Crystal record: Sn3ReSe8 (Cm)

Sn3ReSe8 was derived from Nb3ReSe8 (Cm; itself a constructed crystal) by replacing Nb by Sn.

We optimised the atoms and lattice with plane-wave rev-vdW-DF2 in VASP, keeping the symmetry. We then ran r2SCAN+rVV10 (VASP) and TASK (VASP) on the result.

Computing times, on virtual CPUs of a shared Intel Xeon server
Method | k-points | One run
rev-vdW-DF2 (VASP) | 9×9×3 | 2.6 min on 8 CPUs
r2SCAN+rVV10 (VASP) | 9×9×3 | 7.7 min on 4 CPUs
TASK (VASP) | 9×9×3 | 33 min on 4 CPUs
One run is the wall time to compute the 12-atom cell from scratch, at fixed geometry with those k-points, plus any analysis of its bands, orbitals and charges, which differs between methods.

An atom moved by 0.8 Å as the cell relaxed, so its bonds may not be those that it was built with. The cell's proportions changed by 27% as it relaxed. TASK is a meta-GGA for band gaps, whose exchange depends strongly on the kinetic energy density, with LDA correlation. The density of states is a broadened average over interpolated bands, and can be 20% or more from the value at the Fermi level itself.

The crystal is monoclinic (Cm). Its primitive cell in extended XYZ format, in Å:
12
Lattice="0 -3.7039 0 -6.0036 1.852 -0.1652 1.2508 0 -13.5146" pbc="T T T"
Se -1.779 0 -2.901
Se -0.301 0 -9.576
Se -3.17 0 -12.199
Se -4.058 0 -4.922
Se -0.725 -1.852 -13.191
Se -1.269 -1.852 -5.651
Se -2.866 -1.852 -8.553
Se -4.851 -1.852 -2.322
Sn 1.128 0 -13.243
Sn -5.278 -1.852 -6.764
Sn -4.368 0 -9.847
Re -0.199 -1.852 -3.436

Property | Method and value
Formation energy (eV/atom) | rev-vdW-DF2 gives −0.143
Volume per atom (Å³) | rev-vdW-DF2 gives 25.11
Density of states within 0.4 eV of E_F (states/eV per atom) | rev-vdW-DF2 gives 0.36, r2SCAN+rVV10 gives 0.31, TASK gives 0.27

It has no band gap in rev-vdW-DF2, and the states at the Fermi level are mainly Se p and Re d.